Relaxed structures: Fm-3m Mg2Ge(110) on Fm-3m PbSe(110)

1 cell of Mg2Ge(110) on 1 of PbSe(110), with [1-10] along [1-10]; the film is strained by −3.1% and −3.1% in the plane and +1.6% along its normal. The learned potential PET-MAD placed the film on the substrate, for up to three pairs of terminations. DFT then relaxed up to 6 Å on each side of the interface, with the rest of the substrate held and the rest of the film rigid, and the same atoms of each slab alone.

The interface (10 Ge, 20 Mg, 11 Pb and 11 Se atoms), relaxed in r2SCAN+rVV10:
52
Lattice="4.3452 0 0 0 6.145 0 0 0 57.6" pbc="T T F"
Se 4.342 2.986 6.519
Pb 0.002 0.197 6.557
Pb 2.17 3.083 8.462
Se 2.174 6.138 8.487
Pb 0.001 0.026 10.87
Se 0.002 3.039 10.871
Se 2.173 0 12.952
Pb 2.173 3.072 12.952
Pb 0 0 15.125
Se 0 3.072 15.125
Se 2.173 0 17.297
Pb 2.173 3.072 17.297
Pb 0 0 19.47
Se 0 3.072 19.47
Se 2.173 0 21.643
Pb 2.173 3.072 21.643
Pb 4.298 0.004 23.779
Se 0.017 3.074 23.868
Se 2.14 6.143 25.899
Pb 2.14 3.085 26.102
Pb 4.174 0.021 27.984
Se 0.044 3.095 28.349
Ge 2.336 0.023 30.51
Mg 0.183 1.597 30.606
Mg 0.184 4.594 30.607
Mg 2.361 1.536 32.825
Mg 2.361 4.656 32.825
Ge 0.188 3.096 32.851
Ge 2.359 0.024 35.119
Mg 0.186 1.569 35.123
Mg 0.186 4.624 35.122
Mg 2.36 1.548 37.395
Ge 0.187 3.097 37.395
Mg 2.358 4.647 37.395
Ge 2.359 0.025 39.672
Mg 0.186 1.574 39.672
Mg 0.188 4.62 39.673
Ge 0.187 3.097 41.95
Mg 2.358 4.647 41.95
Mg 2.36 1.548 41.95
Ge 2.359 0.025 44.227
Mg 0.186 1.574 44.227
Mg 0.188 4.62 44.227
Mg 2.36 1.548 46.505
Ge 0.187 3.097 46.504
Mg 2.358 4.647 46.504
Ge 2.36 0.024 48.825
Mg 0.189 1.599 48.807
Mg 0.189 4.596 48.806
Mg 2.361 1.648 51.004
Mg 2.361 4.548 51.002
Ge 0.19 3.099 51.105

The strained slab of Fm-3m Mg2Ge(110) alone (10 Ge and 20 Mg atoms), relaxed in r2SCAN+rVV10:
30
Lattice="4.3452 0 0 0 6.145 0 0 0 33.6" pbc="T T F"
Ge 2.357 0.028 6.482
Mg 0.184 1.48 6.605
Mg 0.184 4.72 6.604
Mg 2.357 1.523 8.808
Ge 0.184 3.1 8.785
Mg 2.357 4.677 8.808
Ge 2.357 0.028 11.119
Mg 0.184 1.571 11.099
Mg 0.184 4.63 11.099
Mg 2.357 1.551 13.377
Ge 0.183 3.1 13.377
Mg 2.355 4.65 13.376
Ge 2.356 0.028 15.654
Mg 0.182 1.578 15.654
Mg 0.184 4.623 15.654
Mg 2.357 1.551 17.932
Ge 0.183 3.1 17.931
Mg 2.355 4.65 17.931
Ge 2.356 0.028 20.209
Mg 0.182 1.578 20.209
Mg 0.184 4.623 20.209
Mg 2.357 1.551 22.486
Ge 0.183 3.1 22.486
Mg 2.355 4.65 22.486
Ge 2.356 0.028 24.806
Mg 0.186 1.602 24.788
Mg 0.185 4.599 24.788
Mg 2.358 1.651 26.985
Mg 2.358 4.552 26.983
Ge 0.186 3.102 27.087
